Relaxed structures: ZrBrCl

One point defect at a time was put into a sheet of ZrBrCl: Br-on-Cl antisite; Cl-on-Br antisite. The perfect cell has 36 atoms. Its lattice was held, and the atoms relaxed.

A sheet of ZrBrCl, relaxed in HSE06:
36
Lattice="0 11.9939 0 -10.387 -5.9969 0 0 0 16.5898" pbc="T T F"
Br -8.656 -4.997 6.538
Br -6.925 -1.999 6.538
Br -3.462 -1.999 6.538
Br -8.656 0.999 6.538
Br -5.194 0.999 6.538
Br -1.731 0.999 6.538
Br -6.925 3.998 6.538
Br -3.462 3.998 6.538
Br 0 3.998 6.538
Br -5.194 6.996 6.538
Br -1.731 6.996 6.538
Br 0 9.995 6.538
Zr -6.925 -3.998 8.378
Zr -8.656 -0.999 8.378
Zr -5.194 -0.999 8.378
Zr -1.731 -0.999 8.378
Zr -6.925 1.999 8.378
Zr -3.462 1.999 8.378
Zr 0 1.999 8.378
Zr -8.656 4.997 8.378
Zr -5.194 4.997 8.378
Zr -1.731 4.997 8.378
Zr -3.462 7.996 8.378
Zr 0 7.996 8.378
Cl -8.656 -4.997 10.055
Cl -6.925 -1.999 10.055
Cl -3.462 -1.999 10.055
Cl -8.656 0.999 10.055
Cl -5.194 0.999 10.055
Cl -1.731 0.999 10.055
Cl -6.925 3.998 10.055
Cl -3.462 3.998 10.055
Cl 0 3.998 10.055
Cl -5.194 6.996 10.055
Cl -1.731 6.996 10.055
Cl 0 9.995 10.055

A sheet of ZrBrCl, relaxed in PBEsol:
36
Lattice="0 11.8983 0 -10.3042 -5.9491 0 0 0 16.5898" pbc="T T F"
Br -8.587 -4.958 6.546
Br -6.869 -1.983 6.546
Br -3.435 -1.983 6.546
Br -8.587 0.992 6.546
Br -5.152 0.992 6.546
Br -1.717 0.992 6.546
Br -6.869 3.966 6.546
Br -3.435 3.966 6.546
Br 0 3.966 6.546
Br -5.152 6.941 6.546
Br -1.717 6.941 6.546
Br 0 9.915 6.546
Zr -6.869 -3.966 8.379
Zr -8.587 -0.992 8.379
Zr -5.152 -0.992 8.379
Zr -1.717 -0.992 8.379
Zr -6.869 1.983 8.379
Zr -3.435 1.983 8.379
Zr 0 1.983 8.379
Zr -8.587 4.958 8.379
Zr -5.152 4.958 8.379
Zr -1.717 4.958 8.379
Zr -3.435 7.932 8.379
Zr 0 7.932 8.379
Cl -8.587 -4.958 10.045
Cl -6.869 -1.983 10.045
Cl -3.435 -1.983 10.045
Cl -8.587 0.992 10.045
Cl -5.152 0.992 10.045
Cl -1.717 0.992 10.045
Cl -6.869 3.966 10.045
Cl -3.435 3.966 10.045
Cl 0 3.966 10.045
Cl -5.152 6.941 10.045
Cl -1.717 6.941 10.045
Cl 0 9.915 10.045

A sheet of ZrBrCl, relaxed in r2SCAN:
36
Lattice="0 12.0651 0 -10.4487 -6.0326 0 0 0 16.5898" pbc="T T F"
Br -8.707 -5.027 6.528
Br -6.966 -2.011 6.528
Br -3.483 -2.011 6.528
Br -8.707 1.005 6.528
Br -5.224 1.005 6.528
Br -1.741 1.005 6.528
Br -6.966 4.022 6.528
Br -3.483 4.022 6.528
Br 0 4.022 6.528
Br -5.224 7.038 6.528
Br -1.741 7.038 6.528
Br 0 10.054 6.528
Zr -6.966 -4.022 8.379
Zr -8.707 -1.005 8.379
Zr -5.224 -1.005 8.379
Zr -1.741 -1.005 8.379
Zr -6.966 2.011 8.379
Zr -3.483 2.011 8.379
Zr 0 2.011 8.379
Zr -8.707 5.027 8.379
Zr -5.224 5.027 8.379
Zr -1.741 5.027 8.379
Zr -3.483 8.043 8.379
Zr 0 8.043 8.379
Cl -8.707 -5.027 10.063
Cl -6.966 -2.011 10.063
Cl -3.483 -2.011 10.063
Cl -8.707 1.005 10.063
Cl -5.224 1.005 10.063
Cl -1.741 1.005 10.063
Cl -6.966 4.022 10.063
Cl -3.483 4.022 10.063
Cl 0 4.022 10.063
Cl -5.224 7.038 10.063
Cl -1.741 7.038 10.063
Cl 0 10.054 10.063

A sheet of ZrBrCl, relaxed in r2SCAN+rVV10+SOC:
36
Lattice="0 12.0025 0 -10.3945 -6.0013 0 0 0 16.5898" pbc="T T F"
Br -8.662 -5.001 6.524
Br -6.93 -2 6.524
Br -3.465 -2 6.524
Br -8.662 1 6.524
Br -5.197 1 6.524
Br -1.732 1 6.524
Br -6.93 4.001 6.524
Br -3.465 4.001 6.524
Br 0 4.001 6.524
Br -5.197 7.001 6.524
Br -1.732 7.001 6.524
Br 0 10.002 6.524
Zr -6.93 -4.001 8.379
Zr -8.662 -1 8.379
Zr -5.197 -1 8.379
Zr -1.732 -1 8.379
Zr -6.93 2 8.379
Zr -3.465 2 8.379
Zr 0 2 8.379
Zr -8.662 5.001 8.379
Zr -5.197 5.001 8.379
Zr -1.732 5.001 8.379
Zr -3.465 8.002 8.379
Zr 0 8.002 8.379
Cl -8.662 -5.001 10.067
Cl -6.93 -2 10.067
Cl -3.465 -2 10.067
Cl -8.662 1 10.067
Cl -5.197 1 10.067
Cl -1.732 1 10.067
Cl -6.93 4.001 10.067
Cl -3.465 4.001 10.067
Cl 0 4.001 10.067
Cl -5.197 7.001 10.067
Cl -1.732 7.001 10.067
Cl 0 10.002 10.067

A neutral Br-on-Cl antisite in a sheet of ZrBrCl, 36-atom cell, relaxed in HSE06:
36
Lattice="0 11.9939 0 -10.387 -5.9969 0 0 0 16.5898" pbc="T T F"
Br -10.385 -2.003 6.535
Br -6.927 -2.003 6.535
Br -3.46 -1.997 6.525
Br -8.656 0.996 6.525
Br -5.194 0.999 6.522
Br -1.727 1 6.535
Br -10.385 4.002 6.535
Br -6.927 4.002 6.535
Br -3.465 4 6.525
Br -5.198 6.997 6.535
Br -1.731 6.996 6.522
Br -8.656 -4.997 6.567
Zr -6.913 -3.991 8.391
Zr -8.656 -0.997 8.373
Zr -5.19 -0.997 8.365
Zr -1.733 -1.001 8.373
Zr -6.924 1.995 8.365
Zr -3.466 2 8.365
Zr -0.012 2.006 8.391
Zr -8.656 4.984 8.391
Zr -5.192 4.996 8.373
Zr -1.734 5 8.365
Zr -3.459 7.997 8.365
Zr -0.001 7.992 8.365
Cl -6.913 -1.978 10.05
Cl -3.463 -1.999 10.045
Cl -8.656 1 10.045
Cl -5.194 0.999 10.041
Cl -1.755 0.999 10.05
Cl -6.912 3.977 10.05
Cl -3.462 3.998 10.045
Cl -0.012 4.019 10.05
Cl -5.17 6.996 10.05
Cl -1.731 6.996 10.041
Cl -0.012 9.974 10.05
Br -8.656 -4.997 10.256

A neutral Br-on-Cl antisite in a sheet of ZrBrCl, 36-atom cell, relaxed in PBEsol:
36
Lattice="0 11.8983 0 -10.3042 -5.9491 0 0 0 16.5898" pbc="T T F"
Br -10.302 -1.987 6.543
Br -6.871 -1.987 6.543
Br -3.432 -1.981 6.533
Br -8.587 0.988 6.533
Br -5.152 0.992 6.53
Br -1.713 0.992 6.543
Br -10.302 3.97 6.543
Br -6.872 3.97 6.543
Br -3.438 3.968 6.533
Br -5.157 6.941 6.543
Br -1.717 6.941 6.53
Br -8.587 -4.958 6.576
Zr -6.858 -3.959 8.392
Zr -8.587 -0.99 8.374
Zr -5.149 -0.989 8.366
Zr -1.719 -0.992 8.374
Zr -6.869 1.979 8.366
Zr -3.438 1.985 8.366
Zr -0.012 1.99 8.392
Zr -8.587 4.944 8.392
Zr -5.151 4.957 8.374
Zr -1.721 4.96 8.366
Zr -3.431 7.934 8.366
Zr 0 7.928 8.366
Cl -6.858 -1.963 10.04
Cl -3.435 -1.983 10.035
Cl -8.587 0.992 10.035
Cl -5.152 0.992 10.032
Cl -1.74 0.991 10.04
Cl -6.858 3.946 10.04
Cl -3.434 3.966 10.035
Cl -0.011 3.986 10.04
Cl -5.129 6.94 10.04
Cl -1.717 6.941 10.032
Cl -0.012 9.895 10.04
Br -8.587 -4.958 10.247

A neutral Br-on-Cl antisite in a sheet of ZrBrCl, 36-atom cell, relaxed in r2SCAN:
36
Lattice="0 12.0651 0 -10.4487 -6.0326 0 0 0 16.5898" pbc="T T F"
Br -10.447 -2.015 6.525
Br -6.968 -2.015 6.525
Br -3.48 -2.009 6.515
Br -8.707 1.002 6.515
Br -5.224 1.005 6.511
Br -1.737 1.006 6.525
Br -10.446 4.025 6.525
Br -6.968 4.025 6.525
Br -3.486 4.023 6.515
Br -5.229 7.038 6.525
Br -1.741 7.038 6.511
Br -8.707 -5.027 6.559
Zr -6.954 -4.015 8.393
Zr -8.707 -1.003 8.374
Zr -5.221 -1.003 8.366
Zr -1.743 -1.007 8.374
Zr -6.965 2.007 8.366
Zr -3.487 2.012 8.366
Zr -0.012 2.018 8.393
Zr -8.707 5.013 8.393
Zr -5.222 5.026 8.374
Zr -1.745 5.03 8.366
Zr -3.479 8.045 8.366
Zr -0.001 8.039 8.366
Cl -5.224 1.005 10.049
Cl -1.741 7.038 10.049
Cl -6.953 -1.989 10.058
Cl -3.483 -2.011 10.053
Cl -8.707 1.006 10.053
Cl -1.766 1.005 10.058
Cl -6.953 4 10.058
Cl -3.482 4.021 10.053
Cl -0.012 4.043 10.058
Cl -5.199 7.038 10.058
Cl -0.013 10.033 10.058
Br -8.707 -5.027 10.268

A neutral Br-on-Cl antisite in a sheet of ZrBrCl, 36-atom cell, relaxed in r2SCAN+rVV10+SOC:
36
Lattice="0 12.0025 0 -10.3945 -6.0013 0 0 0 16.5898" pbc="T T F"
Br -10.393 -2.004 6.522
Br -6.932 -2.004 6.522
Br -3.462 -1.999 6.511
Br -8.662 0.997 6.511
Br -5.197 1 6.508
Br -1.728 1 6.522
Br -10.392 4.005 6.522
Br -6.932 4.005 6.522
Br -3.468 4.002 6.511
Br -5.202 7.002 6.522
Br -1.732 7.001 6.508
Br -8.662 -5.001 6.555
Zr -6.918 -3.994 8.392
Zr -8.662 -0.998 8.374
Zr -5.194 -0.998 8.366
Zr -1.734 -1.001 8.374
Zr -6.929 1.996 8.366
Zr -3.469 2.002 8.366
Zr -0.012 2.007 8.392
Zr -8.662 4.988 8.392
Zr -5.196 5 8.374
Zr -1.736 5.004 8.366
Zr -3.461 8.003 8.366
Zr 0 7.998 8.366
Cl -6.917 -1.979 10.062
Cl -3.465 -2.001 10.057
Cl -8.662 1.001 10.057
Cl -5.197 1 10.053
Cl -1.757 1 10.062
Cl -6.917 3.979 10.062
Cl -3.464 4.001 10.057
Cl -0.012 4.022 10.062
Cl -5.173 7.001 10.062
Cl -1.732 7.001 10.053
Cl -0.012 9.981 10.062
Br -8.662 -5.001 10.27

A neutral Cl-on-Br antisite in a sheet of ZrBrCl, 36-atom cell, relaxed in HSE06:
36
Lattice="0 11.9939 0 -10.387 -5.9969 0 0 0 16.5898" pbc="T T F"
Br -10.375 -2.021 6.534
Br -6.937 -2.021 6.534
Br -3.461 -1.998 6.527
Br -8.656 0.998 6.527
Br -5.194 0.999 6.523
Br -1.706 1 6.534
Br -10.374 4.019 6.534
Br -6.937 4.019 6.534
Br -3.463 3.999 6.527
Br -5.218 6.997 6.534
Br -1.731 6.996 6.523
Cl -8.656 -4.997 6.74
Zr -10.376 -4.005 8.392
Zr -6.936 -4.005 8.392
Zr -8.656 -1 8.373
Zr -5.197 -1.002 8.364
Zr -1.73 -0.999 8.373
Zr -6.925 2.003 8.364
Zr -3.459 1.997 8.364
Zr -8.656 5.011 8.392
Zr -5.194 4.998 8.373
Zr -1.728 4.995 8.364
Zr -3.466 7.994 8.364
Zr 0 8 8.364
Cl -3.466 -2.001 10.041
Cl -8.656 1.003 10.041
Cl -5.194 0.999 10.038
Cl -3.459 3.996 10.041
Cl -1.731 6.996 10.038
Cl -8.656 -4.997 10.084
Cl -6.922 -1.995 10.052
Cl -1.736 1 10.052
Cl -6.923 3.993 10.052
Cl -0.003 4.002 10.052
Cl -5.188 6.997 10.052
Cl -0.002 9.99 10.052

A neutral Cl-on-Br antisite in a sheet of ZrBrCl, 36-atom cell, relaxed in PBEsol:
36
Lattice="0 11.8983 0 -10.3042 -5.9491 0 0 0 16.5898" pbc="T T F"
Br -10.292 -2.004 6.542
Br -6.881 -2.004 6.542
Br -3.434 -1.983 6.535
Br -8.587 0.991 6.535
Br -5.152 0.992 6.531
Br -1.693 0.992 6.542
Br -10.292 3.987 6.542
Br -6.882 3.987 6.542
Br -3.436 3.967 6.535
Br -5.176 6.941 6.542
Br -1.717 6.941 6.531
Cl -8.587 -4.958 6.749
Zr -10.293 -3.973 8.393
Zr -6.881 -3.973 8.393
Zr -8.587 -0.992 8.374
Zr -5.156 -0.993 8.366
Zr -1.717 -0.991 8.374
Zr -6.869 1.987 8.366
Zr -3.431 1.981 8.366
Zr -8.587 4.971 8.393
Zr -5.152 4.958 8.374
Zr -1.714 4.956 8.366
Zr -3.438 7.93 8.366
Zr 0 7.936 8.366
Cl -6.867 -1.978 10.042
Cl -3.439 -1.985 10.032
Cl -8.587 0.996 10.032
Cl -5.152 0.992 10.029
Cl -1.723 0.991 10.042
Cl -6.867 3.962 10.042
Cl -3.431 3.964 10.032
Cl -0.003 3.971 10.042
Cl -5.147 6.941 10.042
Cl -1.717 6.941 10.029
Cl -0.003 9.911 10.042
Cl -8.587 -4.958 10.076

A neutral Cl-on-Br antisite in a sheet of ZrBrCl, 36-atom cell, relaxed in r2SCAN:
36
Lattice="0 12.0651 0 -10.4487 -6.0326 0 0 0 16.5898" pbc="T T F"
Br -10.436 -2.034 6.524
Br -6.979 -2.033 6.524
Br -3.482 -2.01 6.517
Br -8.707 1.005 6.517
Br -5.224 1.005 6.513
Br -1.715 1.006 6.524
Br -10.435 4.044 6.524
Br -6.979 4.044 6.524
Br -3.484 4.022 6.517
Br -5.25 7.038 6.524
Br -1.741 7.038 6.513
Cl -8.707 -5.027 6.733
Zr -10.437 -4.028 8.394
Zr -6.978 -4.028 8.394
Zr -8.707 -1.006 8.374
Zr -5.228 -1.008 8.365
Zr -1.741 -1.005 8.374
Zr -6.966 2.015 8.365
Zr -3.479 2.009 8.365
Zr -8.707 5.041 8.394
Zr -5.225 5.028 8.374
Zr -1.738 5.025 8.365
Zr -3.486 8.042 8.365
Zr 0 8.047 8.365
Cl -3.486 -2.013 10.05
Cl -8.707 1.009 10.05
Cl -5.224 1.005 10.047
Cl -3.48 4.02 10.05
Cl -1.741 7.038 10.047
Cl -8.707 -5.027 10.095
Cl -6.963 -2.006 10.06
Cl -1.747 1.006 10.06
Cl -6.963 4.017 10.06
Cl -0.003 4.026 10.06
Cl -5.219 7.038 10.06
Cl -0.002 10.05 10.06

A neutral Cl-on-Br antisite in a sheet of ZrBrCl, 36-atom cell, relaxed in r2SCAN+rVV10+SOC:
36
Lattice="0 12.0025 0 -10.3945 -6.0013 0 0 0 16.5898" pbc="T T F"
Br -10.382 -2.023 6.52
Br -6.942 -2.023 6.52
Br -3.464 -2 6.514
Br -8.662 0.999 6.514
Br -5.197 1 6.509
Br -1.707 1 6.52
Br -10.381 4.023 6.52
Br -6.943 4.023 6.52
Br -3.466 4.001 6.514
Br -5.223 7.002 6.52
Br -1.732 7.001 6.509
Cl -8.662 -5.001 6.728
Zr -10.383 -4.007 8.393
Zr -6.941 -4.007 8.393
Zr -8.662 -1.001 8.374
Zr -5.201 -1.002 8.365
Zr -1.732 -1 8.374
Zr -6.93 2.004 8.365
Zr -3.461 1.999 8.365
Zr -8.662 5.014 8.393
Zr -5.198 5.001 8.374
Zr -1.729 4.999 8.365
Zr -3.468 8 8.365
Zr 0 8.006 8.365
Cl -8.662 -5.001 10.098
Cl -6.927 -1.996 10.064
Cl -3.468 -2.002 10.054
Cl -8.662 1.004 10.054
Cl -5.197 1 10.051
Cl -1.738 1 10.064
Cl -6.927 3.996 10.064
Cl -3.462 3.999 10.054
Cl -0.003 4.005 10.064
Cl -5.192 7.002 10.064
Cl -1.732 7.001 10.051
Cl -0.002 9.997 10.064
